Relaxed crystal structures

Ba2PuPoO6 (C2/m), relaxed in r2SCAN:
{"group": "C2/m", "cell": {"a": 10.712, "b": 6.182, "c": 6.254, "beta": 125.35}, "sites": [["Ba", "4i", 0.2482, 0, 0.7386], ["Pu", "2a", 0, 0, 0], ["Po", "2d", 0, 0.5, 0.5], ["O", "4i", 0.2488, 0, 0.1711], ["O", "8j", 0.0445, 0.2482, 0.2948]]}

Ba2LaBiO6 (R-3), relaxed in r2SCAN:
{"group": "R-3", "cell": {"a": 6.264, "c": 15.058}, "sites": [["Ba", "6c", 0, 0, 0.2532], ["La", "3a", 0, 0, 0], ["Bi", "3b", 0, 0, 0.5], ["O", "18f", -0.0236, 0.423, 0.7529]]}

Ba2BiPaO6 (R-3), relaxed in r2SCAN:
{"group": "R-3", "cell": {"a": 6.314, "c": 15.168}, "sites": [["Ba", "6c", 0, 0, 0.249], ["Pa", "3a", 0, 0, 0], ["Bi", "3b", 0, 0, 0.5], ["O", "18f", 0.0164, 0.432, 0.7477]]}

Ba2AcBiO6 (R-3), relaxed in r2SCAN:
{"group": "R-3", "cell": {"a": 6.363, "c": 15.144}, "sites": [["Ba", "6c", 0, 0, 0.2563], ["Ac", "3a", 0, 0, 0], ["Bi", "3b", 0, 0, 0.5], ["O", "18f", -0.032, 0.4081, 0.7528]]}

CsBaBiO4 (I4mm), relaxed in r2SCAN:
{"group": "I4mm", "cell": {"a": 4.324, "c": 13.905}, "sites": [["Bi", "2a", 0, 0, 0], ["Cs", "2a", 0, 0, 0.3487], ["Ba", "2a", 0, 0, 0.6471], ["O", "2a", 0, 0, 0.1482], ["O", "2a", 0, 0, 0.8542], ["O", "4b", 0, 0.5, 0.0178]]}

FrBaBiO4 (I4mm), relaxed in r2SCAN:
{"group": "I4mm", "cell": {"a": 4.333, "c": 14.443}, "sites": [["Bi", "2a", 0, 0, 0], ["Fr", "2a", 0, 0, 0.3421], ["Ba", "2a", 0, 0, 0.6381], ["O", "2a", 0, 0, 0.1429], ["O", "2a", 0, 0, 0.8607], ["O", "4b", 0, 0.5, 0.0176]]}

Ba2AcBiO6 (I4/m), relaxed in r2SCAN:
{"group": "I4/m", "cell": {"a": 6.258, "c": 9.029}, "sites": [["Ba", "4d", 0, 0.5, 0.25], ["Ac", "2a", 0, 0, 0], ["Bi", "2b", 0, 0, 0.5], ["O", "4e", 0, 0, 0.2665], ["O", "8h", 0.332, 0.2071, 0]]}

Ba2AcBiO6 (I4/m), relaxed in HSE06:
{"group": "I4/m", "cell": {"a": 6.242, "c": 8.986}, "sites": [["Ba", "4d", 0, 0.5, 0.25], ["Ac", "2a", 0, 0, 0], ["Bi", "2b", 0, 0, 0.5], ["O", "4e", 0, 0, 0.2671], ["O", "8h", 0.3326, 0.2082, 0]]}

Ba2AcBiO6 (P21/c), relaxed in r2SCAN:
{"group": "P2_1/n", "cell": {"a": 6.291, "b": 6.315, "c": 8.901, "beta": 89.42}, "sites": [["Bi", "2a", 0, 0, 0], ["Ac", "2d", 0, 0, 0.5], ["Ba", "4e", 0.509, 0.9714, 0.2512], ["O", "4e", 0.0825, 0.0233, 0.2301], ["O", "4e", 0.7367, 0.2002, 0.0431], ["O", "4e", 0.1953, 0.2666, 0.9532]]}

Ba2AcBiO6 (Pc), relaxed in r2SCAN:
{"group": "Pn", "cell": {"a": 6.15, "b": 6.508, "c": 8.921, "beta": 90.27}, "sites": [["Bi", "2a", 0, 0.7544, 0], ["Ba", "2a", -0.001, 0.7593, 0.4958], ["Ac", "2a", 0.5139, 0.6959, 0.2363], ["Ba", "2a", 0.4873, 0.7895, 0.751], ["O", "2a", 0.1335, 0.8152, 0.2176], ["O", "2a", 0.9023, 0.6762, 0.7792], ["O", "2a", 0.7145, 0.9177, 0.0545], ["O", "2a", 0.2823, 0.5775, 0.9665], ["O", "2a", 0.1432, 0.0343, 0.9217], ["O", "2a", 0.8156, 0.4979, 0.0793]]}
